Relaxed point defects in ZnCd3Te4 (I-42m)

Each is one defect in a periodic cell, named by the atoms that it adds and removes. Nearby atoms may have rearranged, and its site needn't be the most stable one. Unless it was free, the lattice is the bulk crystal's, which may come from another functional.

One interstitial Zn atom (Cd48Te64Zn17, charge +2), relaxed in r2SCAN+rVV10:
129
Lattice="0 -12.8187 -12.7909 -12.8187 0 -12.7909 12.8187 0 -12.7909" pbc="T T T"
Te -1.663 -11.138 -33.513
Zn 3.206 -9.616 -31.973
Te -4.687 -11.161 -30.459
Te 1.69 -11.15 -30.451
Te -1.644 -8.123 -30.475
Cd 0.025 -9.634 -28.794
Cd 6.407 -9.612 -28.76
Te -7.926 -11.298 -27.095
Te -1.486 -11.334 -27.137
Te 4.88 -11.303 -27.105
Te -4.859 -7.927 -27.097
Te 1.535 -7.948 -27.123
Te -1.542 -4.897 -27.102
Zn 6.41 -12.791 -25.569
Cd -3.204 -9.792 -25.583
Cd 3.228 -9.611 -25.575
Zn -3.186 -6.414 -25.573
Zn 0.115 -6.411 -25.577
Te -11.287 -11.3 -24.053
Te 1.525 -11.3 -24.062
Te -1.545 -7.936 -24.051
Te -4.856 -4.894 -24.063
Te -4.917 -11.33 -24.014
Te 7.937 -11.285 -24.049
Te -7.951 -7.949 -24.036
Te 4.893 -7.936 -24.045
Te 1.541 -4.875 -24.032
Te -1.495 -1.498 -24.019
Cd 9.613 -12.785 -22.387
Cd -6.436 -9.628 -22.371
Cd 6.411 -9.616 -22.385
Cd 3.228 -6.419 -22.387
Cd 0.023 -3.195 -22.37
Cd 6.405 -3.218 -22.399
Cd 0.088 -9.754 -22.251
Cd -3.205 -6.411 -22.214
Te -1.729 -11.16 -20.691
Te -8.103 -11.143 -20.708
Te 4.728 -11.137 -20.716
Te -11.128 -8.108 -20.723
Te -4.757 -8.126 -20.684
Te 1.686 -8.075 -20.704
Te 8.1 -8.1 -20.726
Te -8.095 -4.756 -20.706
Te -1.653 -4.699 -20.681
Te 4.719 -4.723 -20.72
Te -4.684 -1.674 -20.699
Te 1.694 -1.681 -20.71
Zn 3.207 -9.628 -19.18
Zn 9.623 -9.622 -19.22
Cd 6.409 -6.418 -19.237
Zn -9.612 -3.201 -19.181
Zn 3.204 -3.211 -19.183
Cd 0.007 -0.005 -19.194
Zn -3.213 -9.618 -19.139
Cd -6.405 -6.41 -19.147
Cd -0.002 -6.418 -19.149
Zn -3.198 -3.205 -19.139
Te 4.729 -8.068 -17.658
Te -11.129 -4.769 -17.662
Te 8.057 -4.708 -17.683
Te 4.718 -1.676 -17.661
Te -4.75 -11.142 -17.645
Te 1.679 -11.143 -17.647
Te -8.09 -8.102 -17.648
Te -1.684 -8.094 -17.637
Te -4.725 -4.732 -17.636
Te 1.682 -4.728 -17.649
Te -8.087 -1.685 -17.649
Te -1.658 -1.684 -17.645
Cd 9.616 -6.416 -16.156
Cd 6.332 -9.736 -16.107
Cd -3.201 -12.784 -15.987
Cd 0 -9.618 -15.986
Cd -9.582 -6.416 -15.981
Cd -3.205 -6.413 -15.971
Cd 3.177 -6.418 -15.986
Cd -6.409 -3.209 -15.985
Cd 0.003 -3.219 -15.972
Cd 6.384 -3.197 -16.007
Cd -3.204 -0.042 -15.984
Cd 3.205 -0.004 -15.988
Te 7.892 -1.49 -14.353
Te -1.521 -11.293 -14.316
Te -4.892 -7.931 -14.315
Te 1.512 -7.932 -14.319
Te -7.92 -4.895 -14.319
Te -1.518 -4.895 -14.314
Te 4.873 -4.881 -14.334
Te -11.296 -1.528 -14.303
Te -4.887 -1.534 -14.315
Te 1.527 -1.524 -14.317
Zn 0.004 -12.798 -12.794
Cd -3.203 -9.605 -12.799
Cd 3.182 -9.614 -12.809
Zn -6.402 -6.412 -12.784
Zn -0.005 -6.414 -12.785
Zn 6.299 -6.416 -12.791
Cd -9.589 -3.215 -12.806
Cd -3.205 -3.223 -12.797
Cd 3.181 -3.216 -12.787
Cd 9.614 -3.031 -12.804
Zn -6.412 -0.033 -12.792
Zn 0 -0.037 -12.778
Te -1.523 -7.937 -11.26
Te -4.886 -4.89 -11.258
Te 1.516 -4.889 -11.255
Te -7.941 -1.528 -11.258
Te -1.528 -1.541 -11.256
Te 4.888 -1.533 -11.274
Cd 0.004 -9.613 -9.612
Cd -3.204 -6.415 -9.609
Cd 3.179 -6.412 -9.598
Cd 0 -3.21 -9.595
Cd -9.614 -0.002 -9.595
Cd -3.207 -0.047 -9.593
Cd 3.208 -0.008 -9.583
Cd 6.328 -3.093 -9.473
Te -1.687 -4.729 -7.936
Te -4.744 -1.694 -7.926
Te 1.684 -1.691 -7.924
Cd 0.002 -6.415 -6.449
Zn -3.207 -3.211 -6.428
Cd -6.414 -0.004 -6.404
Cd 0.014 -0.008 -6.396
Cd 6.4 -0.004 -6.4
Te -1.719 -1.671 -4.873
Cd 0.099 -3.088 -3.328
Cd 3.208 -0.003 -3.204

Te in place of one Cd atom (Cd47Te65Zn16, charge +2), relaxed in r2SCAN+rVV10:
128
Lattice="0 -12.8187 -12.7909 -12.8187 0 -12.7909 12.8187 0 -12.7909" pbc="T T T"
Te -1.762 -11.052 -33.571
Te -4.759 -11.143 -30.439
Te 1.787 -11.03 -30.386
Te -1.68 -8.065 -30.433
Cd -3.261 -12.759 -28.724
Cd -0.069 -9.565 -28.715
Te -7.935 -11.308 -27.107
Te -1.521 -11.309 -27.091
Te 4.892 -11.282 -27.105
Te -4.891 -7.93 -27.104
Te 1.532 -7.927 -27.106
Te -1.515 -4.884 -27.104
Zn -6.407 -12.812 -25.578
Cd -3.219 -9.604 -25.571
Cd 3.199 -9.618 -25.569
Zn -6.41 -6.41 -25.572
Zn -0.009 -6.412 -25.576
Te -11.295 -11.303 -24.068
Te 7.928 -11.274 -24.057
Te 1.544 -4.89 -24.056
Te -1.52 -1.517 -24.065
Te -4.881 -11.303 -24.047
Te 1.524 -11.295 -24.038
Te -7.935 -7.936 -24.045
Te -1.52 -7.941 -24.048
Te 4.886 -7.93 -24.05
Te -4.884 -4.885 -24.045
Cd -9.545 -12.751 -22.452
Cd -0.07 -3.266 -22.452
Cd -3.199 -12.814 -22.375
Cd -6.388 -9.6 -22.405
Cd -0.008 -9.622 -22.377
Cd 6.384 -9.622 -22.385
Cd -3.22 -6.433 -22.404
Cd 3.197 -6.432 -22.381
Te 1.762 -1.759 -20.774
Te -8.064 -11.141 -20.717
Te -1.684 -11.136 -20.709
Te 4.714 -11.132 -20.715
Te -11.14 -8.067 -20.719
Te -4.726 -8.094 -20.712
Te 1.688 -8.106 -20.715
Te 8.094 -8.097 -20.728
Te -1.679 -4.754 -20.72
Te -8.094 -4.726 -20.712
Te 4.723 -4.722 -20.727
Te -4.756 -1.681 -20.719
Zn -9.535 -9.536 -19.278
Zn -3.282 -3.284 -19.278
Zn -3.202 -9.617 -19.188
Zn 3.199 -9.621 -19.174
Cd -6.41 -6.411 -19.211
Cd 0.002 -6.45 -19.194
Cd 6.41 -6.41 -19.158
Te -0.001 0 -19.183
Zn 9.545 -9.548 -19.09
Zn 3.276 -3.271 -19.087
Te -4.72 -11.136 -17.652
Te 1.678 -11.141 -17.655
Te -1.681 -8.099 -17.654
Te 4.727 -8.092 -17.652
Te -11.139 -4.723 -17.653
Te 8.09 -4.728 -17.65
Te -8.099 -1.685 -17.653
Te -8.088 -8.09 -17.641
Te 1.679 -4.758 -17.648
Te -4.731 -4.733 -17.643
Te -1.79 -1.793 -17.594
Te 4.757 -1.676 -17.642
Cd 3.2 -12.814 -15.998
Cd -6.391 -9.621 -15.994
Cd 0.007 -9.619 -15.996
Cd 6.388 -9.601 -15.96
Cd -9.622 -6.394 -15.996
Cd -3.198 -6.427 -15.997
Cd 3.22 -6.432 -15.962
Cd 9.598 -6.389 -15.96
Cd -6.427 -3.203 -15.996
Cd 6.431 -3.22 -15.958
Cd 0.065 -3.258 -15.932
Cd 3.255 -0.062 -15.928
Te -1.519 -11.299 -14.331
Te -4.893 -7.925 -14.326
Te 1.514 -7.936 -14.315
Te -7.925 -4.897 -14.326
Te -1.533 -4.895 -14.318
Te 4.889 -4.891 -14.313
Te -11.298 -1.522 -14.331
Te -4.896 -1.538 -14.316
Te 1.513 -1.515 -14.302
Te 7.936 -1.513 -14.313
Cd -3.202 -9.616 -12.827
Cd 3.22 -9.602 -12.811
Zn -6.408 -6.411 -12.789
Zn 0.009 -6.408 -12.787
Cd -9.614 -3.206 -12.828
Cd -3.199 -3.204 -12.783
Cd 3.216 -3.217 -12.782
Cd 9.603 -3.217 -12.806
Zn 6.406 -0.009 -12.786
Zn -0.002 -0.003 -12.749
Te -1.544 -7.93 -11.266
Te -4.885 -4.89 -11.26
Te 1.519 -4.881 -11.257
Te -7.927 -1.548 -11.266
Te 4.878 -1.519 -11.256
Te -1.528 -1.529 -11.246
Cd 0.075 -9.553 -9.667
Cd 9.549 -0.069 -9.658
Cd -3.197 -6.39 -9.591
Cd 3.219 -6.39 -9.612
Cd -6.383 -3.202 -9.593
Cd 0.006 -3.202 -9.585
Cd 6.386 -3.222 -9.615
Cd 3.196 -0.009 -9.584
Te -1.688 -4.718 -7.921
Te -4.716 -1.689 -7.922
Te 1.682 -1.686 -7.918
Cd -0.003 -6.376 -6.398
Zn -3.198 -3.201 -6.383
Zn 3.201 -3.205 -6.397
Cd -6.368 -0.003 -6.398
Cd -0.001 -0.002 -6.402
Cd 6.367 -0.002 -6.402
Te -1.679 -1.68 -4.862
Cd -0.007 -3.204 -3.204
Cd -3.201 -0.008 -3.205
Zn 0.001 -0.002 -0.034

Te in place of one Zn atom (Cd48Te65Zn15, charge +2), relaxed in r2SCAN+rVV10:
128
Lattice="0 -12.8187 -12.7909 -12.8187 0 -12.7909 12.8187 0 -12.7909" pbc="T T T"
Te -1.688 -11.144 -33.467
Zn 3.198 -9.623 -31.951
Zn -3.22 -9.604 -31.947
Te -4.73 -11.145 -30.434
Te 1.679 -11.139 -30.428
Te -1.678 -8.093 -30.437
Cd -3.201 -12.815 -28.771
Cd -0.011 -9.624 -28.771
Cd 6.386 -9.622 -28.779
Cd 3.195 -6.437 -28.782
Te -7.903 -11.299 -27.108
Te -1.52 -11.304 -27.106
Te 4.879 -11.299 -27.114
Te -4.889 -7.933 -27.105
Te 1.518 -7.94 -27.111
Te -1.526 -4.918 -27.108
Cd -3.201 -9.623 -25.598
Cd 3.198 -9.622 -25.584
Zn -0.002 -6.449 -25.578
Zn 6.41 -6.411 -25.563
Cd 9.523 -9.518 -25.501
Cd 3.3 -3.307 -25.503
Te 1.523 -11.297 -24.053
Te 7.911 -11.294 -24.053
Te 4.882 -7.937 -24.055
Te -4.876 -11.297 -24.048
Te -7.909 -7.911 -24.017
Te -1.528 -7.946 -24.049
Te -4.908 -4.909 -24.024
Te 1.525 -4.913 -24.049
Te -11.111 -11.118 -23.875
Te -1.706 -1.714 -23.868
Cd 3.199 -12.815 -22.394
Cd -6.386 -9.624 -22.387
Cd 0.008 -9.621 -22.395
Cd 6.394 -9.592 -22.371
Cd -3.199 -6.43 -22.389
Cd 3.227 -6.429 -22.366
Cd 9.593 -6.395 -22.365
Cd 6.424 -3.227 -22.37
Cd 9.509 -12.742 -22.288
Cd 12.732 -9.528 -22.284
Cd 0.088 -3.307 -22.283
Cd 3.301 -0.089 -22.285
Te -8.079 -11.115 -20.697
Te -1.686 -11.134 -20.73
Te 4.728 -11.141 -20.725
Te -11.115 -8.082 -20.697
Te -4.725 -8.094 -20.715
Te 1.683 -8.099 -20.72
Te 8.095 -8.097 -20.71
Te -8.094 -4.728 -20.713
Te -1.706 -4.745 -20.695
Te 4.724 -4.725 -20.71
Te -4.748 -1.711 -20.694
Te 1.682 -1.684 -20.674
Cd 6.412 -12.8 -19.194
Zn -3.199 -9.619 -19.208
Zn 3.227 -9.603 -19.209
Cd -6.409 -6.412 -19.196
Cd 0.024 -6.406 -19.197
Cd 6.411 -6.41 -19.192
Cd 12.797 -6.417 -19.197
Zn -3.199 -3.202 -19.16
Zn 3.222 -3.221 -19.154
Zn 9.599 -3.219 -19.207
Cd 6.406 -0.022 -19.197
Cd -0.004 -0.004 -19.138
Te -4.752 -11.116 -17.679
Te 1.683 -11.147 -17.696
Te -8.089 -8.091 -17.659
Te -1.701 -8.069 -17.678
Te 4.73 -8.091 -17.656
Te -11.119 -4.752 -17.677
Te -4.73 -4.734 -17.657
Te 8.09 -4.729 -17.656
Te -8.068 -1.706 -17.674
Te 1.678 -4.73 -17.644
Te -1.684 -1.687 -17.633
Te 4.73 -1.677 -17.645
Cd 3.317 -12.729 -16.095
Cd 0.104 -9.5 -16.107
Cd 12.718 -3.321 -16.099
Cd 9.506 -0.086 -16.095
Cd 6.427 -9.594 -16.004
Cd -3.196 -6.389 -15.988
Cd 3.228 -6.394 -16.004
Cd 9.589 -6.43 -16.007
Cd -6.384 -3.203 -15.987
Cd 0.008 -3.204 -15.977
Cd 6.394 -3.227 -16.004
Cd 3.196 -0.011 -15.982
Te -1.672 -11.134 -14.512
Te -11.144 -1.682 -14.507
Te -4.909 -7.911 -14.345
Te 1.526 -7.908 -14.317
Te -7.91 -4.914 -14.349
Te -1.518 -4.887 -14.316
Te 4.89 -4.889 -14.316
Te -4.881 -1.525 -14.317
Te 1.518 -1.52 -14.315
Te 7.906 -1.52 -14.32
Cd 3.316 -9.509 -12.881
Cd 9.508 -3.308 -12.884
Zn 0.005 -6.381 -12.784
Zn 6.41 -6.411 -12.797
Cd -3.196 -3.204 -12.791
Cd 3.201 -3.202 -12.808
Zn -6.373 -0.003 -12.787
Zn 0 -0.002 -12.787
Zn 6.373 0 -12.79
Te -1.523 -7.912 -11.253
Te -4.883 -4.885 -11.261
Te 1.526 -4.878 -11.258
Te -7.912 -1.529 -11.26
Te -1.523 -1.525 -11.261
Te 4.876 -1.525 -11.259
Cd 3.196 -6.391 -9.594
Cd -0.008 -3.203 -9.604
Cd 6.385 -3.203 -9.6
Cd -3.199 -0.011 -9.602
Te -1.682 -4.724 -7.929
Te -4.726 -1.683 -7.931
Te 1.688 -1.691 -7.941
Cd 0.002 -0.004 -6.459
Zn 3.201 -3.203 -6.415
Te -1.679 -1.675 -4.9
Te -0.001 -0.004 -0.01

One Zn vacancy (Cd48Te64Zn15, charge -2), relaxed in r2SCAN+rVV10:
127
Lattice="0 -12.8187 -12.7909 -12.8187 0 -12.7909 12.8187 0 -12.7909" pbc="T T T"
Te -1.679 -11.135 -33.555
Zn -3.178 -9.64 -32.001
Te 1.675 -11.145 -30.455
Te -4.727 -11.135 -30.449
Te -1.683 -8.092 -30.448
Cd 3.213 -12.811 -28.788
Cd -6.432 -9.641 -28.766
Cd 0.009 -9.61 -28.787
Cd -3.18 -6.389 -28.765
Te -7.964 -11.309 -27.115
Te -1.522 -11.299 -27.116
Te 4.897 -11.3 -27.108
Te -4.89 -7.932 -27.121
Te 1.518 -7.923 -27.108
Te -1.517 -4.858 -27.109
Cd -3.211 -9.611 -25.584
Cd 3.213 -9.607 -25.595
Zn -6.409 -6.412 -25.577
Zn 0 -6.37 -25.577
Cd -9.681 -9.693 -25.486
Cd -3.139 -3.137 -25.482
Te -11.408 -11.411 -24.181
Te -1.413 -1.42 -24.174
Te -4.891 -11.298 -24.051
Te 7.973 -11.298 -24.05
Te -7.937 -7.941 -24.06
Te -4.883 -4.885 -24.057
Te 1.528 -11.292 -24.045
Te -1.524 -7.93 -24.049
Te 4.885 -7.933 -24.038
Te 1.518 -4.849 -24.049
Cd -9.694 -12.717 -22.464
Cd -12.706 -9.692 -22.466
Cd -0.112 -3.136 -22.455
Cd -3.123 -0.105 -22.46
Cd -3.211 -12.815 -22.376
Cd -6.425 -9.615 -22.385
Cd -0.007 -9.611 -22.376
Cd 6.433 -9.639 -22.405
Cd -9.609 -6.426 -22.386
Cd -3.209 -6.4 -22.383
Cd 3.179 -6.387 -22.403
Cd -6.395 -3.206 -22.384
Te 1.682 -1.687 -20.764
Te -8.1 -11.144 -20.718
Te -1.679 -11.143 -20.702
Te 4.725 -11.128 -20.712
Te -11.138 -8.1 -20.717
Te -4.728 -8.097 -20.718
Te 1.688 -8.095 -20.712
Te 8.099 -8.099 -20.717
Te -8.093 -4.727 -20.72
Te -1.683 -4.726 -20.71
Te 4.721 -4.723 -20.716
Te -4.721 -1.677 -20.716
Cd 0.002 -0.002 -19.255
Cd -6.41 -12.814 -19.196
Zn -9.607 -9.612 -19.187
Zn -3.208 -9.614 -19.173
Zn 3.18 -9.64 -19.157
Cd -6.409 -6.411 -19.192
Cd -0.007 -6.413 -19.19
Cd 6.411 -6.411 -19.196
Zn -9.61 -3.208 -19.175
Zn -3.212 -3.209 -19.185
Zn 3.181 -3.182 -19.208
Te 4.727 -8.093 -17.654
Te 1.684 -4.73 -17.655
Te 8.091 -4.728 -17.652
Te -1.673 -1.675 -17.664
Te 4.728 -1.686 -17.656
Te -4.726 -11.149 -17.649
Te 1.677 -11.14 -17.607
Te -8.087 -8.089 -17.645
Te -1.673 -8.098 -17.646
Te -11.145 -4.728 -17.65
Te -4.734 -4.732 -17.643
Te -8.095 -1.671 -17.649
Cd -6.392 -9.611 -15.985
Cd -9.608 -6.396 -15.986
Cd -3.21 -6.427 -15.988
Cd 3.18 -6.435 -15.973
Cd -6.429 -3.21 -15.985
Cd -0.008 -3.213 -15.996
Cd 6.432 -3.181 -15.971
Cd -3.211 -0.01 -15.998
Cd -3.123 -12.712 -15.914
Cd -0.107 -9.698 -15.908
Cd -12.71 -3.131 -15.911
Cd -9.703 -0.113 -15.913
Te 1.517 -7.966 -14.318
Te -4.882 -7.936 -14.303
Te -7.941 -4.881 -14.301
Te -1.518 -4.899 -14.319
Te 4.89 -4.892 -14.33
Te -4.897 -1.52 -14.318
Te 1.523 -1.523 -14.325
Te 7.963 -1.516 -14.319
Te -1.391 -11.432 -14.189
Te -11.44 -1.387 -14.189
Cd -3.123 -9.692 -12.91
Cd -9.701 -3.121 -12.911
Zn 0.002 -6.452 -12.788
Zn -6.41 -6.409 -12.788
Cd -3.211 -3.214 -12.806
Cd 3.214 -3.211 -12.793
Zn -6.451 -0.002 -12.787
Zn 0.001 -0.001 -12.787
Zn 6.453 0.001 -12.786
Te -1.517 -7.971 -11.26
Te 1.526 -4.891 -11.261
Te -7.971 -1.522 -11.261
Te -1.527 -1.529 -11.255
Te 4.892 -1.522 -11.259
Te -4.884 -4.886 -11.247
Cd -3.178 -6.435 -9.613
Cd -6.433 -3.183 -9.613
Cd 0.008 -3.213 -9.587
Cd 3.211 -0.008 -9.584
Te -1.689 -4.726 -7.921
Te -4.725 -1.693 -7.921
Te 1.678 -1.679 -7.913
Cd 0.008 -6.412 -6.405
Zn -3.181 -3.182 -6.365
Cd 6.409 -0.007 -6.403
Cd -0.003 -0.004 -6.338
Te -1.681 -1.684 -4.814

One Cd vacancy (Cd47Te64Zn16, charge -2), relaxed in r2SCAN+rVV10:
127
Lattice="0 -12.8187 -12.7909 -12.8187 0 -12.7909 12.8187 0 -12.7909" pbc="T T T"
Zn -0.003 -12.816 -38.316
Cd -3.122 -12.704 -35.073
Cd -0.107 -9.702 -35.067
Te -1.518 -11.303 -33.311
Zn -3.125 -9.684 -32.081
Cd -6.365 -12.815 -31.987
Cd 0 -6.442 -31.99
Zn 3.136 -9.676 -31.886
Te 1.53 -11.287 -30.654
Te -4.694 -11.137 -30.453
Te -1.678 -8.113 -30.455
Cd 3.113 -12.712 -28.898
Cd 0.105 -9.703 -28.899
Cd 9.608 -12.811 -28.772
Cd -6.386 -9.636 -28.805
Cd 6.395 -9.616 -28.776
Cd -3.186 -6.428 -28.805
Cd 3.201 -6.421 -28.778
Cd 0.005 -3.206 -28.769
Te -1.516 -11.302 -27.168
Te -7.932 -11.288 -27.109
Te 4.871 -11.321 -27.136
Te -4.889 -7.928 -27.119
Te 1.495 -7.944 -27.136
Te -1.53 -4.886 -27.109
Zn 0 -12.817 -25.632
Zn 6.407 -12.81 -25.583
Cd -9.637 -9.637 -25.556
Cd -3.181 -9.636 -25.63
Cd 3.203 -9.613 -25.624
Cd 9.615 -9.61 -25.564
Zn 0.007 -6.41 -25.583
Zn 6.408 -6.409 -25.58
Cd -3.181 -3.178 -25.556
Cd 3.204 -3.203 -25.566
Te -4.882 -11.284 -24.057
Te 1.523 -11.295 -24.066
Te -1.533 -7.937 -24.057
Te 4.875 -7.938 -24.057
Te -11.298 -11.295 -23.998
Te 7.945 -11.31 -24.035
Te -7.935 -7.932 -24.05
Te -4.884 -4.882 -24.049
Te 1.503 -4.87 -24.035
Te -1.523 -1.518 -23.997
Cd 3.21 -12.811 -22.398
Cd -6.432 -9.633 -22.371
Cd 0.006 -9.611 -22.4
Cd 6.419 -9.611 -22.396
Cd -9.633 -6.425 -22.372
Cd -3.186 -6.388 -22.369
Cd 3.202 -6.397 -22.394
Cd 9.612 -6.422 -22.394
Cd -6.388 -3.181 -22.37
Cd 6.393 -3.205 -22.396
Cd 0.107 -3.118 -22.284
Cd 3.112 -0.11 -22.28
Te -8.125 -11.132 -20.717
Te -1.686 -11.134 -20.724
Te 4.731 -11.136 -20.717
Te -11.135 -8.115 -20.717
Te -4.727 -8.093 -20.722
Te 1.678 -8.088 -20.717
Te 8.099 -8.1 -20.719
Te -8.094 -4.722 -20.722
Te -1.687 -4.696 -20.715
Te 4.713 -4.716 -20.719
Te -4.697 -1.682 -20.715
Te 1.51 -1.516 -20.52
Zn 3.124 -3.129 -19.29
Zn -3.209 -9.611 -19.181
Zn 3.208 -9.609 -19.188
Cd -6.412 -6.409 -19.18
Cd -0.002 -6.368 -19.197
Cd 6.407 -6.408 -19.217
Zn -9.609 -3.204 -19.18
Cd 6.365 0.001 -19.199
Zn -3.141 -3.139 -19.087
Te -1.532 -1.534 -17.853
Te -4.738 -11.143 -17.657
Te -8.095 -8.093 -17.653
Te -1.677 -8.084 -17.655
Te 4.731 -8.087 -17.652
Te -11.143 -4.73 -17.655
Te -4.728 -4.726 -17.652
Te 1.676 -4.7 -17.66
Te 8.087 -4.728 -17.655
Te -8.082 -1.671 -17.654
Te 4.697 -1.679 -17.665
Te 1.678 -11.138 -17.65
Cd -0.114 -3.123 -16.096
Cd -3.118 -0.11 -16.099
Cd -0.008 -9.611 -15.979
Cd -3.207 -6.4 -15.985
Cd 3.182 -6.389 -16.013
Cd -6.4 -3.204 -15.983
Cd 6.386 -3.183 -16.014
Cd -9.612 -0.005 -15.98
Te 1.512 -1.514 -14.378
Te -1.52 -11.3 -14.306
Te -4.887 -7.935 -14.317
Te 1.526 -7.932 -14.316
Te -7.937 -4.884 -14.319
Te -1.504 -4.879 -14.338
Te 4.888 -4.888 -14.328
Te -11.304 -1.514 -14.305
Te -4.878 -1.5 -14.339
Te 7.93 -1.527 -14.318
Zn -0.008 -6.411 -12.787
Zn 6.41 -6.408 -12.791
Cd -3.207 -3.205 -12.827
Cd 3.18 -3.178 -12.842
Zn -6.411 -0.006 -12.789
Te -4.882 -4.88 -11.264
Te 1.532 -4.879 -11.268
Te -1.524 -1.521 -11.277
Te 4.881 -1.532 -11.267
Te -1.505 -7.948 -11.238
Te -7.951 -1.502 -11.241
Cd -0.007 -3.206 -9.61
Cd -3.209 -0.007 -9.609
Te -1.683 -4.727 -7.93
Te -4.734 -1.679 -7.93
Te 1.684 -1.683 -7.933
Zn -3.21 -3.205 -6.399
Cd -0.001 0.001 -6.406
Te -1.681 -1.678 -4.859
